Relaxed structures: CsCoS2

Biaxial strain was applied to CsCoS2 in the (100) plane. Positive strain is tensile. Indices refer to the conventional cell of the ordered crystal (Immm). The atoms and the rest of the lattice relaxed, so that the only stress is the imposed one.

CsCoS2 (Immm), spin-polarized, relaxed in PBEsol (VASP):
{"group": "Immm", "cell": {"a": 5.12, "b": 6.85, "c": 11.761}, "sites": [["Co", "4e", 0.2495, 0, 0], ["Cs", "4i", 0, 0, 0.3287], ["S", "4g", 0, 0.2468, 0], ["S", "4j", 0, 0.5, 0.3564]]}

CsCoS2 (Immm), -0.75% biaxial strain in the (100) plane, spin-polarized, relaxed in r2SCAN (VASP):
{"group": "Immm", "cell": {"a": 5.391, "b": 7.125, "c": 12.043}, "sites": [["Co", "4e", 0.2481, 0, 0], ["Cs", "4i", 0, 0, 0.3301], ["S", "4g", 0, 0.2466, 0], ["S", "4j", 0, 0.5, 0.3543]]}

CsCoS2 (Immm), -0.75% biaxial strain in the (100) plane, spin-polarized, relaxed in PBEsol (VASP):
{"group": "Immm", "cell": {"a": 5.132, "b": 6.799, "c": 11.673}, "sites": [["Co", "4e", 0.2495, 0, 0], ["Cs", "4i", 0, 0, 0.3286], ["S", "4g", 0, 0.2482, 0], ["S", "4j", 0, 0.5, 0.3556]]}

CsCoS2 (Immm), -1.5% biaxial strain in the (100) plane, spin-polarized, relaxed in r2SCAN (VASP):
{"group": "Immm", "cell": {"a": 5.411, "b": 7.072, "c": 11.952}, "sites": [["Co", "4e", 0.2481, 0, 0], ["Cs", "4i", 0, 0, 0.3296], ["S", "4g", 0, 0.2477, 0], ["S", "4j", 0, 0.5, 0.3535]]}

CsCoS2 (Immm), -1.5% biaxial strain in the (100) plane, spin-polarized, relaxed in PBEsol (VASP):
{"group": "Immm", "cell": {"a": 5.148, "b": 6.747, "c": 11.585}, "sites": [["Co", "4e", 0.2495, 0, 0], ["Cs", "4i", 0, 0, 0.3283], ["S", "4g", 0, 0.2497, 0], ["S", "4j", 0, 0.5, 0.3548]]}

CsCoS2 (Immm), -2.25% biaxial strain in the (100) plane, spin-polarized, relaxed in r2SCAN (VASP):
{"group": "Immm", "cell": {"a": 5.431, "b": 7.018, "c": 11.861}, "sites": [["Co", "4e", 0.2481, 0, 0], ["Cs", "4i", 0, 0, 0.3291], ["S", "4g", 0, 0.2488, 0], ["S", "4j", 0, 0.5, 0.3527]]}

CsCoS2 (Immm), -2.25% biaxial strain in the (100) plane, spin-polarized, relaxed in PBEsol (VASP):
{"group": "Immm", "cell": {"a": 5.165, "b": 6.696, "c": 11.497}, "sites": [["Co", "4e", 0.2494, 0, 0], ["Cs", "4i", 0, 0, 0.328], ["S", "4g", 0, 0.2511, 0], ["S", "4j", 0, 0.5, 0.354]]}

CsCoS2 (Immm), -2.25% biaxial strain in the (100) plane, other dimensions held, spin-polarized, relaxed in r2SCAN (VASP):
{"group": "Immm", "cell": {"a": 5.37, "b": 7.018, "c": 11.861}, "sites": [["Co", "4e", 0.2483, 0, 0], ["Cs", "4i", 0, 0, 0.3304], ["S", "4g", 0, 0.2499, 0], ["S", "4j", 0, 0.5, 0.3521]]}

CsCoS2 (Immm), -2.25% biaxial strain in the (100) plane, other dimensions held, spin-polarized, relaxed in PBEsol (VASP):
{"group": "Immm", "cell": {"a": 5.12, "b": 6.696, "c": 11.497}, "sites": [["Co", "4e", 0.2495, 0, 0], ["Cs", "4i", 0, 0, 0.3289], ["S", "4g", 0, 0.2519, 0], ["S", "4j", 0, 0.5, 0.3536]]}
